Relaxed crystal structures

CoRhZn2 (Fm-3m), relaxed in PBEsol:
{"group": "Fm-3m", "cell": {"a": 5.83}, "sites": [["Rh", "4a", 0, 0, 0], ["Co", "4b", 0.5, 0.5, 0.5], ["Zn", "8c", 0.25, 0.25, 0.25]]}

CoRhBe2 (Fm-3m), relaxed in PBEsol:
{"group": "Fm-3m", "cell": {"a": 5.336}, "sites": [["Rh", "4a", 0, 0, 0], ["Co", "4b", 0.5, 0.5, 0.5], ["Be", "8c", 0.25, 0.25, 0.25]]}
